Relaxed point defects in TaW2C3 (P-62m)

Each is one defect in a periodic cell, named by the atoms that it adds and removes. Nearby atoms may have rearranged, and its site needn't be the most stable one. Unless it was free, the lattice is the bulk crystal's, which may come from another functional.

One interstitial H atom (C18HTa6W12), relaxed in r2SCAN with the lattice free:
37
Lattice="-5.1285 0.0001 11.3876 -0.0003 -0.0005 17.0813 2.5642 4.4413 -22.7753" pbc="T T T"
W 0.008 2.976 -11.415
W 0.013 2.978 -8.567
W -0.012 3.023 -5.722
W 0.013 2.974 -2.875
C -0.862 1.529 -1.451
C -3.429 2.938 -1.455
W -2.551 1.492 -0.027
W 0.008 2.974 -0.031
Ta -2.581 4.407 -0.028
C -0.863 1.529 1.394
C -3.43 2.936 1.402
W -2.552 1.498 2.821
W 0.012 2.974 2.816
C -0.86 1.522 4.239
C -3.414 2.965 4.228
H -4.25 1.518 5.664
W -2.501 1.499 5.666
C -0.858 1.522 7.095
C -3.414 2.965 7.1
W -2.555 1.496 8.513
C -3.369 0.015 9.936
C -0.876 1.53 9.93
C -3.427 2.942 9.937
Ta -5.116 0.018 11.358
W -2.553 1.492 11.357
C -3.369 0.015 12.781
C -0.879 1.53 12.787
C -3.427 2.942 12.78
Ta -5.116 0.016 14.204
W -2.555 1.495 14.204
C -3.376 0.014 15.627
Ta -5.119 0.012 17.056
C -3.378 0.016 18.482
Ta -5.118 0.014 19.902
C -3.361 0.004 21.317
C -3.36 0.002 24.175
Ta -5.114 0.02 25.593
